Relaxed crystal structures

In2SnSe4 (Fddd), relaxed in r2SCAN+rVV10:
{"group": "Fddd", "origin": 1, "cell": {"a": 21.44, "b": 21.603, "c": 13.499}, "sites": [["Sn", "8a", 0, 0, 0], ["Sn", "8b", 0, 0, 0.5], ["Sn", "16e", 0.2592, 0, 0], ["In", "32h", 0.1248, 0.116, 0.2506], ["In", "32h", 0.1241, 0.9295, 0.2856], ["Se", "32h", 0.1264, 0.9675, 0.1075], ["Se", "32h", 0.1229, 0.034, 0.3881], ["Se", "32h", 0.0326, 0.1241, 0.124], ["Se", "32h", 0.032, 0.1262, 0.6257]]}

In2SnSe4 (Cc), relaxed in r2SCAN+rVV10:
{"group": "Cc", "cell": {"a": 13.426, "b": 21.675, "c": 13.001, "beta": 121.02}, "sites": [["In", "4a", 0, 0.0003, 0], ["In", "4a", 0.0076, 0.2488, 0.6084], ["In", "4a", 0.0109, 0.4988, 0.1061], ["In", "4a", 0.2697, 0.2574, 0.1454], ["In", "4a", 0.2856, 0.0052, 0.2336], ["In", "4a", 0.288, 0.4949, 0.6468], ["In", "4a", 0.3592, 0.2481, 0.7329], ["In", "4a", 0.4135, 0.2503, 0.4994], ["Sn", "4a", 0.1541, 0.3618, 0.4201], ["Sn", "4a", 0.1639, 0.3856, 0.9076], ["Sn", "4a", 0.1723, 0.1287, 0.9224], ["Sn", "4a", 0.1761, 0.1183, 0.4306], ["Se", "4a", 0, 0.4991, 0.3014], ["Se", "4a", 0.0023, 0.0024, 0.3021], ["Se", "4a", 0.0587, 0.2465, 0.4425], ["Se", "4a", 0.0683, 0.2495, 0.9409], ["Se", "4a", 0.1378, 0.0934, 0.1166], ["Se", "4a", 0.1457, 0.0889, 0.6226], ["Se", "4a", 0.1456, 0.4074, 0.6293], ["Se", "4a", 0.1522, 0.4114, 0.1195], ["Se", "4a", 0.212, 0.2498, 0.3022], ["Se", "4a", 0.2141, 0.2487, 0.8022], ["Se", "4a", 0.2861, 0.4964, 0.4415], ["Se", "4a", 0.2944, 0.0004, 0.4424], ["Se", "4a", 0.3817, 0.3399, 0.6154], ["Se", "4a", 0.3863, 0.1624, 0.1299], ["Se", "4a", 0.3894, 0.3442, 0.1217], ["Se", "4a", 0.3983, 0.1583, 0.6223]]}
